Relaxed point defects in LaPr3Ga4O12 (Pm)

Each is one defect in a periodic cell, named by the atoms that it adds and removes. Nearby atoms may have rearranged, and its site needn't be the most stable one. Unless it was free, the lattice is the bulk crystal's, which may come from another functional.

O in place of one Ga atom (Ga15La4O49Pr12, charge -3), loosely relaxed in r2SCAN:
80
Lattice="-10.9791 0 0.0022 -5.4865 7.7648 -5.5011 -5.4865 -7.7648 -5.5011" pbc="T T T"
O -20.384 -1.611 -9.587
O -14.954 -1.596 -9.602
O -20.444 1.638 -9.634
O -14.929 1.558 -9.588
O -11.484 -0.027 -8.581
O -16.977 -0.044 -8.494
Ga -16.49 1.911 -8.493
Ga -11.087 1.927 -8.472
Ga -11.034 -1.979 -8.441
Ga -16.525 -1.945 -8.428
O -10.502 -3.876 -8.194
Pr -13.819 -0.04 -8.161
Pr -8.382 0.111 -8.07
O -12.654 -2.298 -7.29
O -17.948 2.218 -7.345
O -12.645 2.238 -7.272
O -18.061 -2.333 -7.23
O -9.953 1.682 -6.987
O -9.922 -1.631 -6.868
O -15.318 1.605 -6.856
O -15.367 -1.586 -6.833
Pr -16.633 3.913 -6.085
Pr -16.519 -3.843 -5.864
Pr -11.167 -3.823 -5.854
Pr -10.926 3.798 -5.907
O -8.002 -0.22 -5.783
Ga -13.768 -5.814 -5.707
Ga -8.278 -5.835 -5.658
Ga -8.34 -2.044 -5.708
Ga -13.802 -1.931 -5.672
O -13.33 -0.001 -5.74
Ga -13.789 1.939 -5.66
O -8.645 4.047 -5.693
Ga -13.77 5.807 -5.71
Ga -8.271 5.877 -5.673
O -14.26 3.883 -5.647
O -14.17 -3.882 -5.528
O -8.784 -3.912 -5.543
La -10.888 0.129 -5.489
La -5.723 0.079 -5.548
La -16.398 7.734 -5.513
La -11.071 7.697 -5.498
O -12.2 -5.573 -4.564
O -6.742 -5.455 -4.502
O -6.78 -2.309 -4.458
O -12.274 -2.237 -4.478
O -12.234 2.333 -4.521
O -6.133 2.291 -4.481
O -12.187 5.471 -4.54
O -6.661 5.457 -4.522
O -7.521 1.863 -4.429
O -15.009 -1.631 -4.131
O -9.514 -1.62 -4.097
O -9.719 1.662 -4.057
O -14.766 1.672 -3.973
Pr -8.293 3.773 -3.32
Pr -13.697 3.921 -3.213
Pr -8.242 -3.861 -3.096
Pr -13.764 -3.976 -3.031
O -10.609 -3.885 -2.987
Ga -11.049 -1.915 -2.978
O -5.954 0.022 -3.017
O -5.144 -3.866 -2.87
Ga -5.557 -1.927 -2.946
O -11.481 0.004 -2.903
Pr -8.332 0.106 -2.877
Ga -11.113 1.966 -2.881
Pr -2.838 -0.074 -2.757
Ga -5.375 1.945 -2.785
O -10.61 3.924 -2.829
O -12.581 -2.255 -1.797
O -7.053 2.295 -1.759
O -7.069 -2.272 -1.731
O -12.597 2.324 -1.71
O -9.867 -1.714 -1.38
O -4.343 -1.576 -1.403
O -4.313 1.525 -1.288
O -9.85 1.7 -1.344
O -7.941 -0.005 -0.385
O -2.316 -0.008 -0.266

O in place of one Ga atom (Ga15La4O49Pr12, charge -5), loosely relaxed in r2SCAN:
80
Lattice="-10.9791 0 0.0022 -5.4865 7.7648 -5.5011 -5.4865 -7.7648 -5.5011" pbc="T T T"
O -9.875 1.426 -9.788
O -14.955 -1.635 -9.55
O -20.428 -1.627 -9.526
O -14.708 1.635 -9.368
O -18.626 2.061 -9.228
Ga -16.636 1.962 -8.628
O -11.609 -0.061 -8.473
O -16.925 -0.036 -8.457
Ga -11.146 1.887 -8.457
Ga -11.077 -1.935 -8.385
Ga -16.523 -1.948 -8.35
O -10.57 -3.862 -8.203
O -16.057 -3.849 -8.24
Pr -8.36 3.881 -8.182
Pr -8.382 0.17 -8.137
Pr -13.906 -0.048 -8.032
O -18.08 -2.321 -7.182
O -12.722 -2.319 -7.234
O -12.566 2.272 -7.148
O -9.891 1.729 -7.019
O -17.709 2.169 -7.025
O -9.95 -1.615 -6.815
O -15.199 1.619 -6.75
O -15.402 -1.577 -6.737
Pr -16.55 3.78 -5.868
Pr -11.031 3.837 -5.874
Pr -16.504 -3.879 -5.76
Pr -11.186 -3.7 -5.83
Ga -8.318 -1.987 -5.66
O -8.05 -0.118 -5.727
O -8.699 4.004 -5.672
Ga -8.343 -5.828 -5.597
O -8.811 -3.887 -5.579
Ga -13.827 -1.95 -5.583
O -13.238 -0.022 -5.605
La -5.788 0.268 -5.563
Ga -13.737 1.908 -5.584
Ga -13.757 5.817 -5.599
Ga -8.262 5.851 -5.598
Ga -13.769 -5.823 -5.526
O -14.169 3.889 -5.531
La -16.505 7.685 -5.545
La -10.972 7.658 -5.534
O -14.176 -3.892 -5.421
La -10.764 0.182 -5.436
O -11.292 -5.741 -5.048
O -6.825 -5.377 -4.449
O -6.818 -2.319 -4.419
O -12.194 2.297 -4.412
O -12.197 5.437 -4.427
O -6.698 5.421 -4.442
O -12.314 -2.225 -4.345
O -6.563 2.268 -4.331
O -15.014 -1.633 -4.075
O -9.511 -1.626 -4.066
O -14.87 1.671 -4.018
O -9.546 1.68 -3.984
Pr -8.225 3.721 -3.305
Pr -8.266 -3.909 -3.061
Pr -13.734 3.872 -3.068
O -10.631 -3.883 -2.911
O -5.217 -3.866 -2.859
Ga -11.028 -1.951 -2.905
Ga -5.581 -1.921 -2.946
O -11.42 0.003 -2.859
O -6.003 -0.01 -2.948
Pr -2.812 -0.051 -2.787
Ga -11.021 1.974 -2.814
Ga -5.492 1.95 -2.806
Pr -8.356 0.073 -2.692
O -7.173 2.245 -1.724
O -7.026 -2.271 -1.631
O -12.459 -2.238 -1.61
O -12.535 2.305 -1.636
O -4.166 1.471 -1.47
O -9.749 -1.681 -1.37
O -4.255 -1.664 -1.443
O -9.802 1.634 -1.316
O -7.884 -0.016 -0.229
O -2.403 -0.021 -0.24

O in place of one Ga atom (Ga15La4O49Pr12, charge +2, atomic moments summing to 0.9 μB), loosely relaxed in r2SCAN:
80
Lattice="-10.9791 0 0.0022 -5.4865 7.7648 -5.5011 -5.4865 -7.7648 -5.5011" pbc="T T T"
O -14.829 1.596 -9.672
O -20.441 -1.65 -9.599
O -14.981 -1.591 -9.601
O -20.425 1.636 -9.617
O -16.867 1.686 -8.737
O -17.033 0.278 -8.623
Ga -16.442 -2.124 -8.451
O -11.415 -0.014 -8.485
Ga -11.039 -1.961 -8.439
Ga -11.026 1.933 -8.441
Pr -13.816 0.028 -8.18
Pr -8.438 -0.009 -8.195
O -18.008 -2.169 -7.275
O -12.568 -2.241 -7.198
O -12.544 2.236 -7.223
O -7.193 2.347 -7.155
O -9.816 -1.659 -6.868
O -15.327 -1.59 -6.909
O -9.838 1.625 -6.862
O -15.229 1.674 -6.807
Pr -16.538 3.819 -5.967
Pr -11.082 3.875 -5.915
Ga -8.222 -5.791 -5.772
Pr -16.552 -3.886 -5.827
Pr -11.015 -3.832 -5.831
Ga -13.876 -5.881 -5.732
Ga -13.782 -1.959 -5.679
Ga -8.26 -1.942 -5.678
O -13.405 0 -5.704
O -7.896 -0.001 -5.734
Ga -13.759 5.824 -5.661
Ga -8.276 5.801 -5.656
O -14.141 -3.935 -5.554
O -8.649 -3.871 -5.638
Ga -8.341 1.92 -5.596
Ga -13.732 1.978 -5.636
O -14.149 3.908 -5.58
O -8.709 3.867 -5.577
La -11.021 -0.01 -5.507
La -5.498 0.044 -5.505
La -5.539 7.712 -5.509
O -6.735 -5.533 -4.494
O -12.252 -2.254 -4.458
O -6.753 -2.254 -4.48
O -12.205 2.288 -4.47
O -12.172 5.533 -4.46
O -6.736 5.467 -4.479
O -12.129 -5.589 -4.365
O -6.744 2.254 -4.444
O -14.991 -1.663 -4.146
O -9.492 -1.661 -4.123
O -9.472 1.586 -4.085
O -14.957 1.664 -4.097
Pr -8.249 -3.933 -3.118
Pr -13.759 -3.835 -3.091
Pr -13.76 3.905 -3.109
Pr -8.149 3.858 -3.105
Ga -5.552 -1.96 -2.952
O -11.469 0.001 -3
O -5.928 -0.003 -2.959
O -5.147 -3.9 -2.89
O -10.563 -3.772 -2.915
Ga -11.047 -1.886 -2.91
Ga -11.017 1.932 -2.931
Ga -5.521 1.949 -2.911
Pr -2.853 -0.018 -2.78
O -10.518 3.824 -2.783
O -5.154 3.884 -2.795
Pr -8.319 -0.053 -2.743
O -7.067 -2.261 -1.723
O -12.554 -2.241 -1.699
O -12.534 2.296 -1.746
O -7.03 2.253 -1.601
O -4.301 -1.697 -1.413
O -9.807 -1.625 -1.374
O -9.845 1.559 -1.389
O -4.292 1.641 -1.402
O -7.869 -0.004 -0.251
O -2.439 0.002 -0.257
La -5.459 -0.038 -0.116

O in place of one Ga atom (Ga15La4O49Pr12, charge -2, atomic moments summing to 0.9 μB), loosely relaxed in r2SCAN:
80
Lattice="-10.9791 0 0.0022 -5.4865 7.7648 -5.5011 -5.4865 -7.7648 -5.5011" pbc="T T T"
O -20.375 -1.597 -9.574
O -14.944 -1.612 -9.588
O -14.929 1.575 -9.592
O -20.433 1.655 -9.623
O -11.475 -0.022 -8.557
O -16.95 -0.035 -8.492
Ga -16.49 1.93 -8.498
Ga -11.071 1.931 -8.458
Ga -11.007 -1.956 -8.442
Ga -16.536 -1.946 -8.431
Pr -13.809 -0.02 -8.185
Pr -8.349 0.146 -8.063
O -17.959 2.265 -7.378
O -12.619 -2.286 -7.287
O -12.634 2.234 -7.253
O -18.055 -2.318 -7.215
O -9.948 1.668 -6.963
O -15.329 -1.625 -6.855
O -9.866 -1.616 -6.86
O -15.322 1.623 -6.864
Pr -16.627 3.92 -6.079
Pr -16.522 -3.871 -5.859
Pr -11.136 -3.837 -5.87
Pr -10.907 3.776 -5.873
O -7.875 -0.174 -5.769
Ga -13.77 -5.813 -5.706
Ga -8.285 -5.828 -5.656
Ga -8.313 -2.023 -5.678
Ga -13.77 -1.943 -5.674
O -13.361 -0.001 -5.742
Ga -13.798 1.959 -5.668
Ga -13.765 5.81 -5.689
Ga -8.265 5.872 -5.677
O -14.165 -3.881 -5.557
O -8.769 -3.903 -5.555
O -14.266 3.892 -5.634
O -8.617 4.032 -5.634
La -5.551 -0.009 -5.536
La -10.914 0.119 -5.494
La -16.414 7.738 -5.488
La -11.051 7.695 -5.487
O -12.181 -5.565 -4.596
O -7.608 1.717 -4.584
O -6.739 -5.472 -4.493
O -6.766 -2.331 -4.456
O -12.256 -2.249 -4.49
O -12.277 2.321 -4.49
O -6.34 2.298 -4.497
O -12.186 5.462 -4.527
O -6.658 5.485 -4.517
O -15.008 -1.629 -4.136
O -9.497 -1.593 -4.114
O -9.729 1.662 -4.053
O -14.883 1.633 -4.037
Pr -8.298 3.859 -3.272
Pr -13.719 3.927 -3.193
Pr -13.768 -3.951 -3.061
Pr -8.225 -3.871 -3.092
O -10.589 -3.863 -2.98
Ga -11.04 -1.915 -2.985
O -5.977 0.014 -3.019
Ga -5.563 -1.938 -2.927
O -11.491 -0.001 -2.919
Ga -11.12 1.957 -2.871
O -5.146 -3.869 -2.845
Pr -2.844 -0.051 -2.751
Pr -8.367 0.074 -2.804
Ga -5.42 1.918 -2.806
O -10.617 3.915 -2.825
O -5.066 3.874 -2.764
O -12.574 -2.249 -1.793
O -7.11 2.279 -1.826
O -7.079 -2.258 -1.724
O -12.615 2.309 -1.714
O -9.851 -1.682 -1.387
O -4.333 -1.59 -1.403
O -4.336 1.556 -1.301
O -9.865 1.677 -1.331
O -7.926 0.001 -0.354
O -2.341 -0.002 -0.266

O in place of one Ga atom (Ga15La4O49Pr12, charge -4, atomic moments summing to 0.9 μB), loosely relaxed in r2SCAN:
80
Lattice="-10.9791 0 0.0022 -5.4865 7.7648 -5.5011 -5.4865 -7.7648 -5.5011" pbc="T T T"
O -9.795 1.434 -9.732
O -14.958 -1.644 -9.561
O -20.417 -1.615 -9.526
O -18.55 2.036 -9.485
O -14.595 1.635 -9.339
O -11.576 -0.054 -8.468
O -16.893 -0.036 -8.453
Ga -16.519 -1.946 -8.364
Ga -11.062 -1.934 -8.392
Ga -16.368 1.927 -8.394
Ga -11.13 1.899 -8.449
O -10.578 -3.861 -8.243
Pr -8.324 3.839 -8.25
Pr -8.329 0.179 -8.134
Pr -13.857 -0.108 -8.034
O -18.094 -2.286 -7.199
O -12.71 -2.322 -7.227
O -17.782 2.186 -7.127
O -12.567 2.272 -7.146
O -9.863 1.731 -7.029
O -9.948 -1.639 -6.815
O -15.403 -1.589 -6.739
O -15.242 1.569 -6.746
Pr -11.173 -3.747 -5.863
Pr -10.991 3.838 -5.861
Pr -16.56 -3.835 -5.817
Pr -16.613 3.777 -5.831
Ga -8.339 -1.984 -5.666
O -8.048 -0.115 -5.723
O -8.665 3.998 -5.678
Ga -13.9 -5.807 -5.643
Ga -8.312 -5.828 -5.595
O -8.788 -3.886 -5.559
Ga -13.831 -1.961 -5.564
O -13.253 -0.029 -5.612
Ga -13.746 1.914 -5.593
Ga -13.782 5.81 -5.627
Ga -8.272 5.855 -5.615
O -14.266 -3.873 -5.451
La -10.783 0.189 -5.471
La -5.782 0.179 -5.492
O -14.216 3.881 -5.546
La -11.043 7.653 -5.53
La -5.524 7.684 -5.512
O -11.234 -5.712 -4.748
O -6.754 -5.392 -4.482
O -6.804 -2.269 -4.423
O -12.214 2.313 -4.433
O -6.707 5.448 -4.44
O -12.21 5.468 -4.448
O -12.319 -2.32 -4.343
O -6.606 2.229 -4.316
O -15.029 -1.575 -4.075
O -9.523 -1.626 -4.074
O -14.885 1.667 -4.009
O -9.568 1.683 -3.995
Pr -8.245 3.725 -3.306
Pr -8.215 -3.881 -3.069
Pr -13.733 3.9 -3.098
Ga -11.03 -1.968 -2.899
Ga -5.563 -1.925 -2.922
O -11.452 -0.008 -2.908
O -6.003 -0.003 -2.91
O -10.538 -3.874 -2.777
O -5.197 -3.856 -2.841
Ga -11.064 1.964 -2.849
Ga -5.5 1.952 -2.811
O -10.601 3.914 -2.771
Pr -2.824 -0.025 -2.745
Pr -8.372 0.055 -2.746
O -12.588 2.291 -1.679
O -12.488 -2.255 -1.635
O -7.027 -2.276 -1.632
O -7.136 2.285 -1.639
O -9.774 -1.633 -1.37
O -4.281 -1.64 -1.411
O -4.265 1.518 -1.369
O -9.868 1.629 -1.339
O -7.917 -0.018 -0.293
O -2.39 -0.014 -0.253

La in place of one O atom (Ga16La5O47Pr12, charge +1), loosely relaxed in r2SCAN:
80
Lattice="-10.9791 0 0.0022 -5.4865 7.7648 -5.5011 -5.4865 -7.7648 -5.5011" pbc="T T T"
O -20.503 -1.658 -9.654
O -14.986 -1.691 -9.657
O -20.442 1.431 -9.633
O -14.948 1.675 -9.62
O -11.629 -0.22 -8.553
Ga -11.055 -2.02 -8.434
Ga -16.508 -1.932 -8.439
O -16.799 0.002 -8.444
Ga -16.45 1.929 -8.416
Pr -8.232 -0.088 -8.251
Ga -11.032 1.442 -8.331
Pr -13.934 -0.066 -8.245
O -18.085 -2.206 -7.28
O -12.603 -2.368 -7.175
O -17.94 2.131 -7.154
O -12.443 2.313 -7.183
O -15.326 -1.707 -6.887
O -9.829 -1.636 -6.907
O -9.748 1.482 -6.908
O -15.227 1.684 -6.911
Pr -16.693 -3.885 -6.092
Pr -11.067 -3.885 -5.892
O -13.36 -0.018 -5.843
Pr -16.464 3.88 -5.796
O -8.729 3.881 -5.786
Ga -8.275 -5.818 -5.672
O -8.702 -3.885 -5.717
Ga -8.275 -1.952 -5.672
O -7.871 -0.024 -5.705
Ga -13.74 1.919 -5.692
Ga -8.278 1.938 -5.697
Ga -13.739 5.841 -5.691
Ga -8.278 5.822 -5.695
Ga -13.812 -5.782 -5.629
Ga -13.811 -1.989 -5.628
La -16.477 0.038 -5.57
Pr -11.178 3.88 -5.556
La -10.997 -7.702 -5.479
La -10.998 -0.066 -5.483
O -14.089 3.879 -5.537
O -14.302 -3.887 -5.301
O -12.183 -5.556 -4.466
O -6.742 -5.452 -4.513
O -6.743 -2.319 -4.514
O -12.183 -2.214 -4.467
O -6.783 2.357 -4.477
O -6.784 5.403 -4.476
O -12.289 2.104 -4.407
O -12.289 5.656 -4.406
O -15.015 1.651 -4.152
O -9.5 1.686 -4.157
O -9.462 -1.679 -4.121
O -14.952 -1.443 -4.127
Pr -8.247 3.88 -3.181
Pr -8.293 -3.885 -3.137
La -5.288 -3.887 -3.117
O -6.143 0.215 -3.054
Pr -13.784 3.88 -3.092
Pr -13.295 -3.884 -3.008
O -10.644 3.88 -3.007
Ga -10.962 -1.934 -2.917
O -11.312 -0.007 -2.944
Ga -11.022 1.927 -2.939
Ga -5.568 2.015 -2.934
O -5.123 3.88 -2.864
O -10.716 -3.885 -2.832
Ga -5.546 -1.445 -2.822
Pr -8.448 0.062 -2.746
Pr -2.746 0.083 -2.75
O -12.599 2.201 -1.779
O -6.956 -2.32 -1.68
O -12.452 -2.134 -1.652
O -7.117 2.362 -1.675
O -9.739 -1.689 -1.412
O -4.262 -1.485 -1.403
O -4.344 1.631 -1.406
O -9.84 1.701 -1.388
O -7.873 0.013 -0.343
O -2.385 0.02 -0.202
La -10.991 -0.047 -0.072

La in place of one O atom (Ga16La5O47Pr12, charge +3, atomic moments summing to 1.6 μB), loosely relaxed in r2SCAN:
80
Lattice="-10.9791 0 0.0022 -5.4865 7.7648 -5.5011 -5.4865 -7.7648 -5.5011" pbc="T T T"
O -14.734 1.382 -9.768
O -15.032 -1.591 -9.686
O -20.266 1.798 -9.415
Ga -16.028 2.027 -8.772
O -11.255 -0.026 -8.52
Ga -11.045 -1.974 -8.401
Ga -16.529 -1.879 -8.437
Pr -8.442 -0.286 -8.382
O -17.005 0.113 -8.44
Ga -10.973 1.928 -8.414
Pr -13.658 -0.116 -8.281
O -12.584 2.142 -7.288
O -18.067 -2.244 -7.208
O -12.527 -2.227 -7.193
La -17.951 2.125 -7.173
O -17.955 5.123 -7.13
O -15.256 -1.67 -6.972
O -9.823 -1.719 -6.867
O -15.366 1.669 -6.924
O -9.865 1.688 -6.762
Pr -16.592 -3.868 -5.921
Pr -11.03 -3.853 -5.902
O -7.893 0.101 -5.889
O -13.43 -0.019 -5.777
Pr -11.164 3.864 -5.842
Ga -8.217 -5.826 -5.737
O -14.185 -3.842 -5.681
Ga -13.759 -1.924 -5.727
Ga -8.285 -1.911 -5.65
Ga -13.772 1.909 -5.735
Ga -8.263 5.732 -5.707
Ga -13.722 5.836 -5.671
Ga -13.74 -5.789 -5.584
O -13.929 3.868 -5.642
O -8.651 -3.903 -5.531
La -16.426 -0.079 -5.51
O -8.814 3.826 -5.451
Pr -16.279 4.079 -5.536
La -11.047 -0.076 -5.444
Ga -8.631 1.891 -5.279
O -6.777 2.271 -4.583
O -6.64 -5.571 -4.532
O -12.234 -2.227 -4.458
O -6.731 -2.185 -4.487
O -12.222 2.135 -4.465
O -12.154 -5.379 -4.384
O -12.278 5.566 -4.409
O -6.846 5.554 -4.369
O -14.995 -1.625 -4.177
O -14.994 1.722 -4.174
O -15.062 5.903 -4.211
O -9.459 -1.578 -4.104
O -9.564 1.474 -3.847
Pr -13.99 -3.602 -3.278
Pr -8.04 -3.824 -3.118
Pr -13.681 3.836 -3.119
O -5.927 0.032 -2.971
Pr -8.325 3.937 -2.985
Ga -11.012 -2.027 -2.884
Ga -5.563 -1.88 -2.931
Ga -5.575 1.949 -2.948
O -10.702 3.869 -2.874
O -5.149 3.865 -2.9
O -10.415 -3.898 -2.846
O -5.324 -3.849 -2.843
O -11.49 -0.087 -2.841
Pr -2.868 0.073 -2.795
Ga -11.087 1.897 -2.847
Pr -8.313 -0.039 -2.578
O -7.025 -2.118 -1.674
O -7.098 2.241 -1.711
O -12.588 2.252 -1.736
O -4.23 -1.714 -1.498
O -4.329 1.665 -1.396
O -9.779 -1.663 -1.348
O -9.851 1.683 -1.25
O -2.362 -0.09 -0.411
La -5.466 -0.077 -0.087
O -7.927 0.027 -0.098
La -0.066 0.025 -0.065

La in place of one O atom (Ga16La5O47Pr12, charge +5), loosely relaxed in r2SCAN:
80
Lattice="-10.9791 0 0.0022 -5.4865 7.7648 -5.5011 -5.4865 -7.7648 -5.5011" pbc="T T T"
O -15.055 -1.781 -9.734
O -20.565 -1.678 -9.689
O -14.873 1.664 -9.602
O -9.52 1.651 -9.503
O -11.668 -0.239 -8.621
Ga -16.553 -1.926 -8.473
O -16.791 -0.023 -8.457
Ga -11.087 -2.026 -8.435
Ga -16.385 1.876 -8.408
Pr -13.968 -0.192 -8.263
Pr -8.265 -0.095 -8.277
Ga -11.151 1.415 -8.291
O -18.099 -2.215 -7.239
O -12.343 2.377 -7.18
O -12.343 5.384 -7.179
O -12.615 -5.399 -7.144
O -12.614 -2.371 -7.144
O -17.857 2.074 -7.109
O -9.801 1.445 -6.96
O -15.148 1.625 -6.955
O -15.338 -1.803 -6.882
O -9.841 -1.695 -6.908
Pr -16.735 -3.884 -6.25
O -8.814 3.879 -6.178
Pr -11.006 -3.885 -5.913
O -13.413 -0.058 -5.763
Ga -8.285 -5.822 -5.662
Ga -8.286 -1.947 -5.662
O -7.886 -0.042 -5.718
Ga -13.748 1.899 -5.692
Ga -8.308 1.947 -5.745
Pr -16.454 3.88 -5.686
Ga -8.308 5.812 -5.746
Ga -13.748 5.86 -5.691
Ga -13.796 -5.776 -5.6
O -8.576 -3.885 -5.569
Ga -13.795 -1.994 -5.602
La -16.504 0.063 -5.621
O -14.066 3.879 -5.633
La -11.006 -7.673 -5.49
La -11.007 -0.098 -5.488
Pr -11.135 3.88 -5.533
O -14.346 -3.885 -5.201
O -6.892 2.39 -4.457
O -6.895 5.37 -4.456
O -12.143 -5.54 -4.45
O -12.144 -2.229 -4.449
O -12.347 2.143 -4.406
O -12.348 5.616 -4.405
O -6.542 -5.336 -4.317
O -6.545 -2.435 -4.316
O -15.077 1.672 -4.187
O -9.566 1.776 -4.231
O -9.388 -1.669 -4.101
O -4.036 -1.654 -4.005
La -4.906 -3.886 -3.394
O -6.182 0.234 -3.119
Pr -13.808 3.88 -3.143
O -10.767 3.879 -3.058
Pr -8.271 3.879 -3.124
Pr -8.334 -3.885 -3.01
O -11.305 0.018 -2.954
Ga -11.066 1.92 -2.971
Pr -13.042 -3.885 -2.932
Ga -10.899 -1.881 -2.905
Ga -5.601 2.02 -2.934
O -5.161 3.879 -2.914
O -10.697 -3.885 -2.764
Ga -5.664 -1.421 -2.792
Pr -2.779 0.089 -2.776
Pr -8.481 0.187 -2.76
O -12.613 2.211 -1.738
O -12.368 -2.081 -1.606
O -9.659 -1.631 -1.453
O -4.312 -1.451 -1.462
O -4.354 1.69 -1.406
O -9.853 1.797 -1.378
O -7.926 0.053 -0.26
O -2.4 0.036 -0.218
La -11.017 -0.069 -0.119

La in place of one O atom (Ga16La5O47Pr12, charge -1), loosely relaxed in r2SCAN:
80
Lattice="-10.9791 0 0.0022 -5.4865 7.7648 -5.5011 -5.4865 -7.7648 -5.5011" pbc="T T T"
O -20.662 -1.669 -9.802
O -15.06 -1.424 -9.639
O -20.448 1.651 -9.55
O -14.975 1.756 -9.618
O -17.005 -0.052 -8.564
Ga -11.068 -1.974 -8.469
O -11.425 -0.017 -8.466
Ga -16.546 2.272 -8.526
Ga -16.517 -1.906 -8.44
Pr -19.351 -0.2 -8.442
Ga -11.085 1.959 -8.406
Pr -13.837 0.049 -8.248
O -12.747 2.262 -7.334
O -12.454 -2.394 -7.213
O -17.99 -2.311 -7.203
O -9.783 -1.856 -7.017
O -15.118 -1.846 -6.992
O -15.175 1.446 -6.84
O -10.387 1.796 -6.663
La -6.528 1.111 -6.301
Pr -16.561 -3.927 -5.972
Pr -10.915 -3.931 -6.021
O -8.394 -0.086 -5.954
Ga -8.77 2.394 -5.961
Pr -11.353 3.934 -5.834
Pr -16.51 4.094 -5.761
Ga -13.76 -5.806 -5.703
Ga -8.262 -5.812 -5.657
Ga -13.524 -2.133 -5.687
Ga -8.2 -1.94 -5.718
O -13.326 -0.159 -5.695
Ga -13.761 1.933 -5.687
Ga -13.83 5.858 -5.723
O -14.206 -3.93 -5.619
O -8.548 -3.877 -5.642
O -14.134 3.898 -5.594
Ga -8.376 5.875 -5.627
La -16.489 -7.68 -5.527
La -11.029 -7.668 -5.468
La -10.862 -0.132 -5.542
O -9.094 4.135 -5.359
La -15.755 -0.435 -5.183
O -12.181 -5.427 -4.65
O -6.685 -5.513 -4.508
O -12.041 -2.41 -4.495
O -6.574 -2.232 -4.494
O -12.284 2.227 -4.478
O -6.751 2.484 -4.364
O -6.889 5.523 -4.408
O -12.426 5.574 -4.393
O -9.347 -1.652 -4.111
O -9.455 1.673 -4.121
O -14.839 1.646 -4.034
O -14.643 -1.893 -3.877
Pr -8.143 -3.82 -3.195
Pr -13.672 -3.97 -3.14
Pr -13.709 3.832 -3.081
Pr -8.314 3.861 -3.082
O -11.401 -0.027 -3.037
O -5.902 -0.009 -2.993
Ga -11.013 1.929 -3.015
Ga -5.522 1.941 -3.013
O -5.066 3.86 -2.956
Ga -10.958 -1.929 -2.934
O -10.733 3.884 -2.929
O -5.143 -3.872 -2.75
O -10.366 -3.712 -2.758
Ga -5.492 -1.981 -2.809
Pr -8.284 0.067 -2.774
Pr -2.746 0.026 -2.613
O -7.073 2.198 -1.762
O -12.556 -2.256 -1.659
O -7.106 -2.181 -1.725
O -12.526 2.174 -1.73
O -9.803 -1.484 -1.414
O -9.814 1.689 -1.408
O -4.303 1.702 -1.373
O -4.352 -1.485 -1.347
O -7.95 0.033 -0.192
O -2.399 0.038 -0.191

La in place of one O atom (Ga16La5O47Pr12, charge +2, atomic moments summing to 0.7 μB), loosely relaxed in r2SCAN:
80
Lattice="-10.9791 0 0.0022 -5.4865 7.7648 -5.5011 -5.4865 -7.7648 -5.5011" pbc="T T T"
O -20.505 -1.655 -9.658
O -14.997 -1.703 -9.666
O -20.44 1.466 -9.617
O -14.936 1.676 -9.611
O -11.629 -0.216 -8.559
Ga -11.053 -2.016 -8.436
Ga -16.515 -1.927 -8.442
O -16.807 -0.005 -8.447
Ga -16.453 1.912 -8.415
Pr -8.239 -0.092 -8.25
Ga -11.033 1.439 -8.332
Pr -13.934 -0.083 -8.248
O -18.076 -2.231 -7.27
O -12.602 -2.359 -7.176
O -17.941 2.135 -7.158
O -12.432 2.342 -7.189
O -15.326 -1.722 -6.886
O -9.824 -1.643 -6.909
O -9.758 1.5 -6.907
O -15.218 1.684 -6.922
Pr -16.664 -3.885 -6.117
Pr -11.065 -3.885 -5.901
O -13.359 -0.012 -5.836
Pr -16.477 3.88 -5.782
O -8.729 3.88 -5.802
Ga -8.268 -5.808 -5.666
O -8.708 -3.886 -5.682
Ga -8.268 -1.962 -5.665
O -7.87 -0.033 -5.711
Ga -13.739 1.926 -5.693
Ga -8.276 1.934 -5.7
Ga -13.739 5.834 -5.692
Ga -8.276 5.826 -5.699
Ga -13.804 -5.789 -5.63
Ga -13.804 -1.981 -5.63
La -16.474 0.041 -5.576
O -14.107 3.88 -5.553
La -10.992 -7.696 -5.484
La -10.991 -0.073 -5.487
Pr -11.134 3.88 -5.526
O -14.301 -3.886 -5.31
O -12.18 -5.554 -4.468
O -6.723 -5.424 -4.497
O -6.724 -2.346 -4.497
O -12.18 -2.216 -4.468
O -6.793 2.351 -4.475
O -6.793 5.41 -4.474
O -12.291 2.136 -4.411
O -12.292 5.623 -4.41
O -15.018 1.649 -4.156
O -9.51 1.699 -4.165
O -9.45 -1.682 -4.111
O -14.953 -1.475 -4.114
Pr -8.233 3.88 -3.174
Pr -8.36 -3.885 -3.097
La -5.304 -3.883 -3.11
O -6.144 0.212 -3.06
Pr -13.8 3.88 -3.095
Pr -13.269 -3.885 -3.024
O -10.66 3.88 -3.007
Ga -10.965 -1.918 -2.915
O -11.32 -0.001 -2.947
Ga -11.029 1.922 -2.942
Ga -5.567 2.011 -2.935
O -5.138 3.88 -2.877
O -10.737 -3.885 -2.831
Ga -5.548 -1.441 -2.827
Pr -8.449 0.078 -2.748
Pr -2.752 0.086 -2.75
O -12.591 2.225 -1.77
O -6.945 -2.348 -1.687
O -12.452 -2.14 -1.657
O -7.116 2.354 -1.676
O -9.73 -1.69 -1.422
O -4.271 -1.505 -1.405
O -4.339 1.637 -1.408
O -9.841 1.716 -1.385
O -7.872 0.007 -0.336
O -2.383 0.028 -0.209
La -10.988 -0.05 -0.076
